Relaxed crystal structures

SiSe2 (I-42d), relaxed in r2SCAN:
{"group": "I-42d", "cell": {"a": 11.392, "c": 19.433}, "sites": [["Si", "16e", 0.0882, 0.1266, 0.0632], ["Se", "8c", 0, 0, 0.1382], ["Se", "16e", 0.2342, 0.0423, -0.001], ["Se", "8d", 0.2056, 0.25, 0.125]]}

GeSiSe4 (I-4), relaxed in r2SCAN:
{"group": "I-4", "cell": {"a": 11.474, "c": 19.737}, "sites": [["Si", "8g", 0.0918, 0.123, 0.0622], ["Ge", "8g", 0.0892, 0.3697, 0.1858], ["Se", "4e", 0, 0, 0.136], ["Se", "8g", 0.2338, 0.0345, -0.0009], ["Se", "8g", 0.2106, 0.2428, 0.1227], ["Se", "4f", 0, 0.5, 0.1087], ["Se", "8g", 0.2404, 0.4528, 0.2519]]}

SiTe2 (I-42d), relaxed in r2SCAN:
{"group": "I-42d", "cell": {"a": 12.51, "c": 21.16}, "sites": [["Si", "16e", 0.0872, 0.1262, 0.0632], ["Te", "8c", 0, 0, 0.1405], ["Te", "16e", 0.2354, 0.0463, -0.0027], ["Te", "8d", 0.2065, 0.25, 0.125]]}

Si4Te5Se3 (I-4), relaxed in r2SCAN:
{"group": "I-4", "cell": {"a": 11.916, "c": 20.828}, "sites": [["Si", "8g", 0.0934, 0.1303, 0.0644], ["Si", "8g", 0.0919, 0.3833, 0.1907], ["Te", "4e", 0, 0, 0.143], ["Te", "8g", 0.2479, 0.0426, -0.0017], ["Te", "8g", 0.2201, 0.2591, 0.1273], ["Se", "4f", 0, 0.5, 0.1211], ["Se", "8g", 0.2259, 0.4724, 0.251]]}

Si2Te3Se (I-4), relaxed in r2SCAN:
{"group": "I-4", "cell": {"a": 12.481, "c": 20.162}, "sites": [["Si", "8g", 0.0866, 0.126, 0.0668], ["Si", "8g", 0.0866, 0.3793, 0.1897], ["Te", "4e", 0, 0, 0.1482], ["Te", "8g", 0.2352, 0.0476, -0.0031], ["Te", "8g", 0.2076, 0.2487, 0.1321], ["Te", "4f", 0, 0.5, 0.1056], ["Se", "8g", 0.2168, 0.4642, 0.2507]]}

Si4Te5Se3 (P21/c), relaxed in r2SCAN:
{"group": "P2_1/c", "cell": {"a": 7.261, "b": 17.674, "c": 13.504, "beta": 92.68}, "sites": [["Si", "4e", 0.1491, 0.1555, 0.2777], ["Si", "4e", 0.1654, 0.5093, 0.2776], ["Si", "4e", 0.3297, 0.1501, 0.7126], ["Si", "4e", 0.3293, 0.6924, 0.2264], ["Se", "4e", 0.0848, 0.6732, 0.1153], ["Se", "4e", 0.1446, 0.0345, 0.2166], ["Te", "4e", 0.1395, 0.2435, 0.1327], ["Te", "4e", 0.225, 0.1079, 0.8796], ["Te", "4e", 0.2703, 0.032, 0.6105], ["Se", "4e", 0.3377, 0.6055, 0.3516], ["Te", "4e", 0.331, 0.677, 0.8014], ["Te", "4e", 0.4189, 0.1806, 0.3967]]}

Si4Te5Se3 (I-4c2), relaxed in r2SCAN:
{"group": "I-4c2", "cell": {"a": 12.488, "c": 20.442}, "sites": [["Si", "16i", 0.0876, 0.127, 0.066], ["Si", "16i", 0.0828, 0.3834, 0.1896], ["Te", "8f", 0, 0, 0.1457], ["Te", "16i", 0.2369, 0.0386, 0.0018], ["Te", "16i", 0.2031, 0.2568, 0.1288], ["Se", "8g", 0, 0.5, 0.1188], ["Se", "16i", 0.215, 0.4664, 0.2492]]}
